Relaxed structures: amorphous SiO2/HfO2 with an oxide layer of 50% Ti and 50% W

Each slab has the added oxide between SiO2 below and HfO2 above. Learned potentials melted, quenched and relaxed it. DFT then relaxed only its middle, for up to 12 steps.

A slab (Hf24O116Si24Ti4W4), relaxed in r2SCAN:
172
Lattice="10.5 0 0 0 10.5 0 0 0 30" pbc="T T F"
O 7.487 4.775 5.347
O 4.785 4.361 5.456
O 6.222 2.207 5.619
O 2.153 3.563 5.816
O 9.976 4.324 5.78
O 9.567 6.902 5.812
Si 6.265 3.812 5.905
O 1.538 8.068 6.032
O 0.274 1.742 6.106
Si 8.825 5.439 6.11
O 9.984 9.557 6.201
O 6.051 10.086 6.179
O 8.296 1.01 6.273
Si 3.409 4.463 6.339
Si 0.625 3.317 6.35
O 2.889 5.972 6.361
O 4.306 8.141 6.436
Si 10.488 8.053 6.55
Si 6.728 1.001 6.603
Si 9.77 0.587 6.693
Si 2.859 7.511 6.801
Si 5.507 8.925 7.182
O 6.395 3.799 7.526
O 8.242 5.737 7.596
O 6.797 7.999 7.62
O 0.604 3.731 7.904
O 3.838 4.085 7.873
O 6.477 1.127 8.231
O 0.049 7.833 8.202
O 9.853 0.628 8.3
Si 7.15 6.618 8.413
O 2.609 7.785 8.384
Si 5.287 4.387 8.535
O 4.895 9.647 8.5
O 5.663 5.964 8.601
Si 1.268 8.193 9.229
Si 5.612 0.314 9.355
O 2.501 2.398 9.41
Si 1.069 3.179 9.37
O 1.002 9.744 9.703
Si 10.387 0.457 9.787
O 7.882 7.01 9.811
O 5.533 3.758 10.015
O 0.183 2.035 10.127
O 1.094 4.561 10.168
O 4.567 1.161 10.252
O 6.681 10.195 10.4
O 1.402 7.238 10.518
Si 3.179 1.82 10.772
O 7.52 2.139 10.825
O 9.237 0.057 10.861
O 7.783 4.748 10.946
Si 6.755 3.533 11.082
Si 7.75 0.581 11.223
Si 0.968 5.818 11.155
Si 8.357 6.239 11.155
O 2.327 0.652 11.531
O 9.913 6.045 11.485
O 3.266 3.069 11.809
O 1.92 5.4 12.393
O 7.825 7.1 12.426
O 6.275 3.554 12.626
O 7.419 0.425 12.806
Si 2.845 4.176 12.935
Si 1.589 0.383 12.95
O 0.858 9.392 13.047
O 0.471 1.521 13.253
O 4.222 4.842 13.451
Si 5.736 4.495 13.815
O 2.709 0.37 14.114
O 8.909 9.33 14.095
O 2.088 3.441 14.161
Ti 7.965 7.477 14.19
O 6.61 5.793 14.296
Si 10.481 8.83 14.29
O 10.022 7.257 14.387
O 3.975 7.457 14.441
O 10.018 4.341 14.456
W 7.816 0.489 14.633
O 8.773 1.909 14.644
Ti 0.423 2.818 14.607
O 6.543 8.72 14.713
O 5.949 3.715 15.248
O 6.232 1.018 15.286
W 5.022 8.121 15.598
O 0.644 9.431 15.681
O 8.126 6.721 15.912
Hf 2.55 0.232 16.039
Hf 9.924 5.662 16.008
O 0.652 1.536 16.146
O 3.715 4.857 16.142
O 1.389 6.437 16.192
Ti 6.848 5.197 16.293
O 8.508 10.383 16.314
O 4.029 9.397 16.449
O 3.597 1.809 16.546
O 8.32 4.355 16.547
Hf 5.44 2.319 16.701
O 0.808 4.03 16.704
O 5.55 6.835 16.699
W 2.353 5.211 17.092
Ti 10.072 10.258 17.159
O 6.04 3.985 17.864
O 1.757 0.334 17.99
O 6.114 1.028 18.021
Hf 0.911 2.406 18.032
O 9.895 5.92 18.106
O 9.798 8.905 18.237
O 2.545 3.644 18.349
O 2.941 6.148 18.548
O 9.808 1.091 18.571
O 6.24 6.251 19.323
O 6.169 9.089 19.306
O 10.12 3.416 19.369
O 2.507 8.586 19.352
Hf 6.148 0.745 19.889
Hf 6.242 4.138 19.884
Hf 9.91 5.391 19.899
Hf 2.472 10.42 19.852
O 1.73 1.918 20.038
O 4.852 2.504 19.977
O 7.488 2.38 20.12
Hf 9.68 8.77 20.205
Hf 3.038 3.428 20.261
Hf 2.572 6.934 20.332
Hf 9.353 1.811 20.363
O 0.439 7.24 20.404
W 6.211 7.684 20.353
O 4.367 0.019 20.675
O 4.417 4.899 20.721
O 8.041 4.904 20.671
O 1.401 4.969 20.662
O 8.064 7.637 20.704
O 0.652 10.177 20.738
O 8.18 10.478 20.661
O 4.493 7.496 20.947
O 2.725 3.602 22.337
O 6.227 3.599 22.335
O 9.722 3.601 22.334
O 9.724 8.85 22.337
O 2.729 8.852 22.341
O 6.223 8.85 22.335
O 2.724 0.88 22.533
O 6.223 0.878 22.534
O 9.724 0.877 22.531
O 2.725 6.13 22.531
O 6.225 6.128 22.529
O 9.725 6.129 22.532
Hf 0.974 5.017 22.819
Hf 4.474 5.016 22.818
Hf 7.974 5.016 22.818
Hf 0.974 10.267 22.822
Hf 4.473 10.265 22.823
Hf 7.972 10.266 22.819
Hf 2.724 2.353 23.922
Hf 6.224 2.353 23.922
Hf 9.723 2.353 23.919
Hf 2.726 7.601 23.924
Hf 6.225 7.602 23.919
Hf 9.725 7.602 23.922
O 0.973 1.208 24.346
O 4.472 1.206 24.348
O 7.974 1.207 24.344
O 0.971 3.649 24.293
O 4.475 3.648 24.293
O 7.974 3.65 24.296
O 0.976 6.456 24.346
O 4.476 6.455 24.344
O 7.975 6.457 24.343
O 0.973 8.898 24.297
O 4.478 8.897 24.299
O 7.972 8.899 24.294

A slab (Hf24O116Si24Ti4W4), relaxed in r2SCAN:
172
Lattice="10.5 0 0 0 10.5 0 0 0 30" pbc="T T F"
O 8.751 1.072 5.254
O 0.899 1.515 5.371
O 9.747 3.645 5.462
O 7.981 8.925 5.532
O 6.188 0.344 5.732
O 9.071 6.394 5.738
O 3.649 1.097 5.786
Si 9.928 2.061 5.842
Si 7.746 10.481 5.971
O 7.373 4.471 6.111
Si 8.949 4.845 6.243
Si 2.13 1.106 6.37
Si 8.864 7.868 6.413
O 10.311 8.581 6.492
Si 5.07 1.144 6.584
O 5.533 2.681 6.751
O 1.906 10.106 6.946
Si 6.373 3.944 7.261
O 9.815 1.931 7.471
O 2.064 2.247 7.503
O 8.029 0.079 7.577
O 5.334 5.141 7.602
Si 0.784 9.171 7.629
O 9.45 4.824 7.8
O 8.181 7.773 7.898
O 4.922 0.519 8.084
O 1.421 7.861 8.315
Si 9.256 0.728 8.41
O 7.304 3.575 8.555
O 10.433 10.126 8.641
O 3.167 4.187 8.751
Si 4.35 5.271 8.87
Si 2.384 2.801 8.966
O 3.718 6.763 8.95
Si 8.519 4.5 9.088
Si 7.94 7.456 9.432
Si 4.702 0.914 9.623
Si 2.314 7.338 9.556
O 7.951 5.874 9.666
O 3.322 1.742 9.76
O 8.861 1.091 9.918
O 1.147 3.073 9.946
O 6.55 7.906 10.142
O 9.135 8.191 10.219
O 5.912 1.744 10.291
O 9.236 3.805 10.312
O 5.127 4.941 10.252
O 1.385 6.288 10.38
O 4.65 10.033 10.408
O 2.658 8.459 10.667
Si 0.078 3.422 11.096
Si 9.147 0.947 11.52
Si 3.838 9.187 11.483
Si 5.564 4.826 11.805
Si 6.405 7.675 11.76
Si 9.231 8.463 11.814
Si 6.319 1.938 11.854
Si 0.899 6.224 11.94
O 10.229 2.087 11.951
O 9.72 10 11.986
O 6.479 3.527 12.075
O 0.466 4.646 12.098
O 7.711 1.207 12.215
O 6.439 6.125 12.189
O 4.947 8.232 12.203
O 10.238 7.301 12.333
O 7.726 8.34 12.444
O 3.178 10.129 12.608
O 5.154 1.312 12.796
O 4.271 4.738 12.77
O 2.118 6.566 12.938
O 2.224 1.952 13.726
W 3.649 0.92 13.913
Ti 3.267 5.64 13.983
O 2.276 4.494 14.82
O 4.545 2.017 15.199
O 4.203 6.764 15.186
O 3.345 10.26 15.209
O 9.722 2.568 15.324
Hf 1.169 2.879 15.345
O 9.809 9.149 15.433
O 5.645 9.188 15.71
O 5.739 4.362 15.849
O 6.908 6.658 15.942
O 6.933 1.601 16.201
O 1.748 1.404 16.348
W 5.461 7.482 16.275
O 10.457 6.575 16.364
O 1.923 8.482 16.415
Ti 8.591 2.491 16.722
W 5.26 2.959 16.675
W 0.154 8.43 16.721
O 1.065 3.976 17.195
Hf 2.576 10.335 17.236
Hf 6.333 10.475 17.197
O 8.793 4.225 17.328
O 3.697 3.397 17.416
Ti 10.258 5.196 17.544
O 7.302 8.717 17.565
O 4.504 0.508 17.712
O 0.461 9.933 17.857
O 9.201 1.449 18.013
O 4.799 7.491 18.011
O 6.402 2.99 18.195
O 9.644 7.799 18.426
Si 7.997 7.785 18.65
O 2.086 1.202 18.79
O 7.489 6.266 18.755
Hf 2.179 3.228 18.904
O 6.911 0.473 19.065
O 2.931 9.313 19.181
O 0.29 5.626 19.297
Hf 0.019 0.771 19.504
O 3.652 5.491 19.512
O 0.258 2.814 19.648
Hf 3.914 7.646 19.89
Hf 7.063 2.437 20.035
O 3.828 2.694 19.966
O 7.803 8.378 20.148
Hf 3.59 0.562 20.312
Hf 0.145 7.66 20.409
O 10.388 9.518 20.419
O 8.434 3.94 20.472
Hf 7.163 5.611 20.6
O 5.013 9.28 20.592
O 5.88 4.026 20.715
Ti 3.955 4.413 20.848
Hf 10.439 4.374 20.837
Hf 6.878 9.992 20.782
O 8.616 1.2 20.892
O 1.986 4.132 20.859
O 2.024 7.257 20.957
O 5.629 1.282 21.107
O 5.426 6.637 21.089
O 1.917 1.05 21.182
O 9.155 6.409 21.155
O 0.208 0.058 22.737
O 3.709 0.053 22.735
O 7.213 0.051 22.735
O 0.216 5.308 22.742
O 3.708 5.301 22.739
O 7.209 5.302 22.737
O 0.211 2.586 22.928
O 3.71 2.579 22.932
O 7.213 2.578 22.931
O 0.212 7.834 22.931
O 3.711 7.828 22.934
O 7.212 7.828 22.932
Hf 1.959 1.467 23.217
Hf 5.46 1.465 23.219
Hf 8.963 1.466 23.221
Hf 1.961 6.715 23.226
Hf 5.461 6.715 23.223
Hf 8.963 6.717 23.221
Hf 7.212 4.05 24.321
Hf 0.212 4.052 24.323
Hf 3.71 4.05 24.323
Hf 0.212 9.304 24.321
Hf 3.712 9.301 24.319
Hf 7.213 9.301 24.32
O 1.959 0.096 24.69
O 5.461 0.094 24.692
O 8.959 0.094 24.696
O 1.959 2.902 24.747
O 5.462 2.902 24.745
O 8.963 2.902 24.749
O 1.961 5.345 24.702
O 5.459 5.343 24.695
O 8.958 5.344 24.693
O 1.961 8.155 24.75
O 5.462 8.153 24.746
O 8.963 8.153 24.748

A slab (Hf24O116Si24Ti4W4), relaxed in r2SCAN:
172
Lattice="10.5 0 0 0 10.5 0 0 0 31" pbc="T T F"
O 8.5 3.417 5.446
O 6.526 1.433 5.964
Si 7.221 2.867 6.365
O 3.839 0.305 6.534
O 5.876 3.805 6.578
Si 9.366 3.855 6.835
Si 5.399 0.698 6.93
O 9.153 5.465 6.988
O 0.466 3.497 7.055
O 6.089 9.77 7.198
O 1.533 9.385 7.385
Si 2.679 0.043 7.682
O 8.234 2.994 7.718
O 3.312 3.668 7.678
O 7.688 7.738 7.776
O 1.906 1.447 7.913
Si 4.943 3.433 7.889
Si 1.785 3.06 7.98
O 5.182 1.82 8.121
Si 8.811 6.591 8.108
O 10.291 7.312 8.301
Si 6.584 8.789 8.365
Si 1.046 8.331 8.564
O 2.461 7.602 9.007
O 5.242 8.067 8.988
O 3.459 9.999 9.028
O 5.672 4.279 9.069
O 8.081 5.749 9.306
O 7.314 9.8 9.414
O 1.367 3.552 9.477
Si 3.756 8.474 9.559
O 0.505 9.265 9.778
Si 7.023 4.683 9.937
O 7.933 3.43 10.388
Si 1.13 3.284 11.033
Si 7.601 10.063 10.988
O 10.388 2.244 11.1
O 0.145 7.156 11.126
O 8.188 1.018 11.201
O 6.385 5.431 11.208
O 3.763 8.254 11.153
Si 10.32 8.734 11.172
O 8.726 8.946 11.319
Si 8.798 2.49 11.379
O 0.468 4.614 11.624
O 2.558 2.978 11.802
O 6.304 9.994 11.994
Si 0.737 6.079 12.159
O 2.348 6.228 12.279
Si 3.542 7.313 12.452
O 0.426 9.306 12.559
O 1.709 0.957 12.846
Si 6.25 5.737 12.774
O 4.302 1.076 12.866
O 8.607 3.085 12.858
O 4.933 6.668 12.931
Si 2.937 1.952 13.02
Si 5.665 0.276 13.276
O 7.616 6.526 13.26
O 10.344 6.224 13.498
O 6.101 4.398 13.643
O 3.005 8.27 13.613
Si 0.762 10.459 13.631
O 6.613 1.335 14.002
Si 8.903 6.278 14.2
O 9.986 0.708 14.274
Hf 7.396 3.087 14.369
O 5.445 9.597 14.445
O 2.904 2.671 14.505
O 1.646 9.956 14.903
O 8.654 4.897 15.043
Si 2.388 8.541 15.058
O 9.029 7.411 15.351
O 1.276 7.502 15.613
O 8.771 2.572 15.883
Ti 9.982 1.162 16.056
O 5.83 7.108 16.149
O 3.623 8.551 16.075
W 5.499 8.844 16.137
W 2.676 3.123 16.337
O 1.41 4.466 16.285
O 0.979 1.913 16.422
O 6.737 3.903 16.396
O 4.042 4.31 16.406
O 9.956 9.571 16.431
O 7.271 9.419 16.525
Ti 10.295 7.612 16.606
W 8.5 4.407 16.964
O 3.463 1.633 17.126
O 9.913 5.747 17.195
Si 8.625 9.6 17.39
Hf 5.508 5.227 17.54
O 5.037 9.848 17.613
O 8.8 0.619 17.928
O 7.517 5.473 18.043
Ti 1.062 5.125 18.082
O 9.275 3.357 18.179
O 8.981 8.223 18.208
O 1.504 6.867 18.309
O 2.063 9.762 18.277
Ti 3.534 0.177 18.381
O 2.251 3.599 18.356
O 5.209 7.016 18.683
O 5.067 4.037 18.973
Hf 8.625 1.898 19.57
O 6.772 0.967 19.704
O 0.463 4.549 19.784
O 3.587 1.598 19.867
Hf 1.847 8.34 19.87
O 0.117 1.732 20.041
O 0.059 9.461 20.033
O 3.845 9.491 19.991
O 7.382 3.426 20.072
O 6.999 8.653 20.119
Hf 1.754 2.809 20.229
Hf 5.487 2.507 20.252
Hf 9.061 7.942 20.29
W 5.094 7.606 20.394
O 3.39 7.101 20.622
O 0.443 7.07 20.745
O 8.651 6.129 20.996
O 5.912 6.275 21.191
O 8.696 0.909 21.379
Hf 6.988 10.22 21.426
Hf 0.128 0.177 21.618
Hf 7.264 4.734 21.577
Hf 0.071 5.275 21.635
Hf 3.563 0.108 21.735
O 1.887 1.204 21.661
O 5.38 0.927 21.764
O 5.533 3.628 21.894
O 1.688 3.938 21.881
O 5.293 8.873 21.947
O 1.91 9.182 21.872
O 9.054 3.881 22.022
O 8.859 9.007 21.968
O 0.137 1.978 23.574
O 3.635 1.971 23.576
O 7.131 1.975 23.578
O 0.136 7.228 23.575
O 3.636 7.223 23.567
O 7.136 7.226 23.571
O 0.135 4.505 23.772
O 3.636 4.497 23.763
O 7.137 4.501 23.766
O 3.637 9.749 23.769
O 0.137 9.755 23.761
O 7.138 9.754 23.764
Hf 1.883 3.386 24.058
Hf 5.386 3.382 24.057
Hf 8.887 3.389 24.059
Hf 1.886 8.637 24.053
Hf 5.388 8.636 24.053
Hf 8.887 8.637 24.054
Hf 0.138 0.722 25.156
Hf 3.637 0.72 25.16
Hf 7.137 0.72 25.159
Hf 0.137 5.975 25.16
Hf 3.637 5.97 25.151
Hf 7.137 5.973 25.154
O 1.883 2.013 25.532
O 5.382 2.015 25.536
O 8.889 2.013 25.529
O 1.889 7.265 25.526
O 5.386 7.265 25.525
O 8.886 7.267 25.527
O 1.889 4.824 25.583
O 5.386 4.824 25.577
O 8.884 4.825 25.588
O 1.885 10.071 25.582
O 5.389 10.073 25.581
O 8.888 10.072 25.582

A slab (Hf24O116Si24Ti4W4), relaxed in r2SCAN:
172
Lattice="10.5 0 0 0 10.5 0 0 0 30" pbc="T T F"
O 8.848 3.365 5.338
O 1.021 2.878 5.358
O 9.662 0.844 5.489
O 3.728 3.622 5.524
O 1.872 5.429 5.545
O 8.934 8.699 5.486
O 8.555 5.945 5.568
O 5.6 1.878 5.826
O 6.349 4.383 5.82
Si 10.038 2.383 5.878
Si 2.183 3.877 5.954
Si 7.954 4.515 6.084
O 3.03 7.819 6.172
Si 8.817 10.15 6.22
Si 5.149 3.364 6.272
Si 9.135 7.288 6.287
O 4.617 9.996 6.341
O 7.244 10.468 6.337
Si 1.817 6.752 6.5
O 0.26 7.228 6.465
Si 5.798 0.552 6.717
Si 4.233 8.568 7.007
O 5.679 7.827 7.202
O 10.024 2.492 7.506
O 2.139 3.711 7.574
O 8.223 7.359 7.646
O 8.171 4.303 7.7
O 9.385 9.998 7.722
O 4.959 3.397 7.9
O 2.187 6.271 8.012
O 5.723 0.973 8.299
Si 9.48 3.697 8.448
Si 6.803 7.678 8.371
O 3.749 8.803 8.521
O 1.15 9.013 8.519
O 0.044 4.913 8.55
Si 1.66 4.864 8.607
Si 4.611 2.096 8.881
O 3.03 1.571 9.025
Si 10.202 9.527 9.003
O 6.426 6.305 9.157
Si 2.45 8.729 9.479
O 6.978 8.864 9.489
O 0.359 0.483 9.601
O 9.084 3.189 9.903
O 9.45 8.543 10.038
Si 1.9 0.883 10.059
O 2.41 4.854 10.062
O 4.946 2.597 10.357
O 2.238 7.447 10.433
O 2.603 9.979 10.487
Si 6.137 6.159 10.735
Si 7.967 8.527 10.768
O 4.562 6.487 10.93
Si 2.983 6.122 10.96
O 6.315 4.686 11.331
Si 8.729 2.785 11.42
O 7.262 7.186 11.406
O 1.72 1.712 11.451
O 7.193 2.319 11.594
Si 5.831 3.155 11.57
O 9.47 1.406 11.756
O 8.24 9.537 12.004
O 9.108 4.002 12.411
O 2.651 5.778 12.502
Si 9.369 0.046 12.604
O 0.46 10.09 12.62
Si 1.439 0.915 12.864
O 5.003 2.927 12.93
O 2.927 0.775 13.514
O 0.613 1.728 14.007
O 0.433 5.343 13.99
O 8.925 0.382 14.132
Ti 3.776 2.29 14.102
O 2.351 3.529 14.092
Ti 8.995 4.542 14.164
W 2.189 5.331 14.267
O 7.236 4.906 14.386
O 2.854 7.38 14.568
Si 9.805 1.505 14.942
O 4.122 4.974 14.932
O 9.057 2.948 14.973
O 6.394 7.551 15.291
O 6.434 10.44 15.352
Hf 5.866 5.576 15.637
O 4.421 1.888 15.7
O 9.307 5.717 15.853
W 7.068 8.999 16.13
O 1.981 5.566 16.161
W 3.028 7.883 16.273
O 8.857 8.994 16.278
O 3.843 9.438 16.295
O 10.175 0.999 16.425
O 1.282 8.214 16.75
O 4.248 6.702 16.917
Hf 5.252 0.732 17.081
O 5.197 4.248 17.131
Ti 3.314 4.551 17.107
Ti 0.024 9.523 17.239
O 2.315 3.091 17.305
O 7.141 5.736 17.351
O 9.802 3.587 17.474
W 8.981 5.18 17.514
O 6.774 1.738 17.68
O 6.287 9.294 17.689
O 1.456 0.131 17.776
Hf 0.716 2.143 18.115
O 9.847 6.178 18.667
O 4.151 0.86 18.811
O 10.05 8.864 18.765
O 3.586 4.945 18.947
Hf 5.868 4.977 18.953
O 3.32 8.347 19.047
O 9.472 1.327 19.062
O 8.008 4.356 19.207
Hf 7.623 2.192 19.434
Hf 2.516 10.125 19.46
O 0.782 3.863 19.713
O 5.842 6.742 19.813
O 1.476 1.42 19.901
O 5.806 3.238 19.959
O 6.63 0.856 20.437
Hf 2.414 4.732 20.575
Hf 9.688 4.775 20.623
Hf 4.511 7.912 20.587
Hf 4.816 1.519 20.681
Hf 10.185 7.972 20.675
Hf 10.285 0.758 20.821
O 0.825 6.18 20.834
O 1.079 9.548 20.794
O 8.962 2.824 21.144
O 3.873 10.024 21.088
O 3.371 3.011 21.196
O 3.434 6.428 21.218
O 8.778 6.517 21.162
O 9.028 9.744 21.174
O 4.813 1.166 22.827
O 10.06 1.163 22.807
O 4.811 4.664 22.826
O 10.06 4.658 22.811
O 4.813 8.16 22.825
O 10.061 8.164 22.809
O 2.285 1.162 23.014
O 7.532 1.159 23.011
O 2.286 4.658 23.016
O 7.531 4.66 23.004
O 2.287 8.163 23.015
O 7.532 8.159 23.001
Hf 3.403 2.91 23.312
Hf 8.649 2.91 23.289
Hf 3.404 6.411 23.309
Hf 8.651 6.41 23.289
Hf 3.401 9.913 23.308
Hf 8.649 9.909 23.288
Hf 0.808 1.159 24.397
Hf 6.068 1.158 24.408
Hf 0.812 4.657 24.399
Hf 6.068 4.659 24.405
Hf 0.812 8.161 24.396
Hf 6.07 8.157 24.404
O 1.96 2.907 24.833
O 4.774 2.914 24.785
O 7.216 2.911 24.822
O 10.018 2.909 24.764
O 1.959 6.41 24.826
O 4.772 6.411 24.785
O 7.217 6.41 24.82
O 10.019 6.411 24.763
O 1.957 9.91 24.829
O 4.772 9.913 24.78
O 7.216 9.904 24.822
O 10.016 9.915 24.762

A slab (Hf24O116Si24Ti4W4), relaxed in r2SCAN:
172
Lattice="10.5 0 0 0 10.5 0 0 0 30" pbc="T T F"
O 0.058 4.29 5.23
O 0.013 8.662 5.222
O 9.067 2.102 5.338
O 8.322 10.027 5.3
O 1.52 6.485 5.472
O 8.272 7.332 5.495
O 6.614 1.457 5.619
O 2.605 4.09 5.595
O 2.578 8.879 5.561
O 8.034 4.657 5.692
Si 9.26 3.594 5.899
Si 1.286 8.006 5.95
Si 9.034 8.709 5.871
Si 8.101 0.973 5.974
Si 1.323 4.971 5.969
O 4.821 10.1 5.985
O 4.25 2.17 6.079
O 4.728 7.453 6.116
O 4.949 4.838 6.417
Si 3.943 8.838 6.412
Si 5.319 1.043 6.475
Si 3.852 3.66 6.507
Si 8.076 6.075 6.499
Si 5.199 6.271 7.122
O 6.773 6.34 7.383
O 9.481 3.463 7.516
O 9.126 8.83 7.496
O 8.233 0.871 7.597
O 1.112 4.947 7.597
O 9.29 6.03 7.58
O 1.049 8.034 7.562
O 3.565 8.89 7.99
O 5.707 0.946 8.065
O 3.523 3.583 8.067
Si 10.117 4.784 8.22
Si 10.39 8.672 8.498
O 4.507 6.543 8.569
Si 7.152 0.854 8.816
O 1.491 1.993 8.844
O 0.243 10.137 9.003
Si 2.801 2.928 9.339
Si 3.739 7.868 9.27
O 9.963 7.641 9.628
O 7.641 2.106 9.714
Si 0.912 0.826 9.824
O 10.162 4.613 9.796
O 7.195 10.052 9.778
O 2.535 7.231 10.238
O 3.855 2.095 10.349
O 4.298 9.032 10.311
O 10.257 1.603 10.637
O 2.54 3.985 10.603
O 2.065 0.108 10.704
Si 8.709 1.972 10.93
Si 9.537 7.551 11.172
Si 9.601 4.683 11.305
Si 3.358 9.87 11.363
Si 7.505 9.89 11.379
O 8.866 6.107 11.474
O 8.652 3.425 11.613
O 8.559 8.711 11.586
Si 3.418 3.023 11.671
Si 2.029 7.442 11.81
O 8.21 0.773 11.867
O 0.439 7.713 11.933
O 6.245 9.595 12.289
O 4.102 0.406 12.368
O 0.309 4.561 12.363
O 2.786 8.737 12.377
O 2.197 2.296 12.592
O 4.489 3.55 12.734
O 2.173 6.261 12.92
Si 0.892 5.501 13.575
W 5.333 0.012 13.758
O 6.792 1.046 13.934
O 7.306 4.299 13.87
O 10.069 2.159 14.079
O 7.516 7.117 14.122
W 1.3 2.59 14.157
Ti 5.492 4.055 14.364
O 10.139 6.074 14.378
O 1.596 4.332 14.516
O 5.208 8.962 14.607
Hf 8.075 2.396 14.842
O 5.305 5.74 14.916
Ti 8.356 5.69 14.896
O 4.44 1.047 14.963
O 2.033 1.68 15.405
Ti 6.584 7.848 15.538
O 6.228 3.003 15.716
O 3.944 3.902 15.895
O 8.59 3.996 16.023
O 2.789 6.465 15.963
O 7.32 9.294 16.244
O 8.081 1.385 16.476
O 7.797 6.552 16.457
W 4.152 5.628 16.564
Ti 3.965 1.695 16.725
O 5.35 7.122 16.939
O 1.247 3.631 17.027
O 3.171 0.259 17.323
Hf 7.342 3.338 17.602
O 5.557 1.364 17.835
Hf 7.321 0.002 17.916
O 5.751 4.732 18.018
O 3.349 2.661 18.294
O 3.39 5.61 18.35
Hf 6.966 6.548 18.355
O 8.224 4.861 18.52
O 0.81 8.471 18.529
O 0.963 1.469 18.643
W 1.476 3.361 18.694
O 6.515 8.732 18.709
O 7.947 1.888 18.907
Hf 1.993 10.128 18.883
O 0.828 5.23 18.958
O 8.999 10.084 18.961
Hf 1.945 6.899 19.22
O 3.349 8.565 19.159
O 8.615 7.078 19.477
O 10.27 3.27 19.623
Hf 4.703 1.591 19.737
Hf 9.701 1.352 19.903
O 5.619 6.67 19.943
Hf 4.434 5.005 20.095
Hf 9.812 8.553 20.105
Hf 9.429 5.18 20.186
Hf 5.087 8.647 20.203
O 3.06 0.643 20.334
O 5.908 0.088 20.372
O 2.587 3.719 20.398
O 5.369 3.252 20.473
O 0.641 10.112 20.541
O 0.543 7.08 20.724
O 8.038 3.873 20.911
O 3.011 6.345 20.879
O 8.653 1.054 21.572
O 0.648 1.738 21.738
O 3.724 9.158 21.793
O 0.384 4.831 21.878
O 8.693 5.978 21.958
O 8.865 8.809 22.014
O 5.276 5.192 22.074
O 6.181 8.566 22.155
Hf 1.784 3.361 22.32
Hf 6.768 3.674 22.341
Hf 2.07 0.016 22.355
Hf 7.21 10.412 22.423
O 6.073 1.752 22.496
Hf 1.676 6.623 22.577
O 1.218 8.591 22.692
O 3.097 1.912 22.847
Hf 7.348 7.095 23.103
Hf 9.768 1.597 23.265
O 2.712 4.818 23.326
O 8.401 3.092 23.387
Hf 9.556 4.905 23.483
Hf 4.556 8.732 23.558
Hf 9.941 8.876 23.724
O 7.278 5.168 23.789
O 3.259 7.145 23.784
O 0.589 0.147 23.876
O 8.59 0.053 23.931
Hf 4.683 1.502 23.928
O 0.364 3.285 23.908
Hf 4.566 5.405 23.889
O 0.139 6.565 23.969
O 5.874 10.313 24.049
O 3.361 10.294 24.088
O 5.645 7.118 24.322
O 5.013 3.452 24.403
O 8.407 7.853 24.496
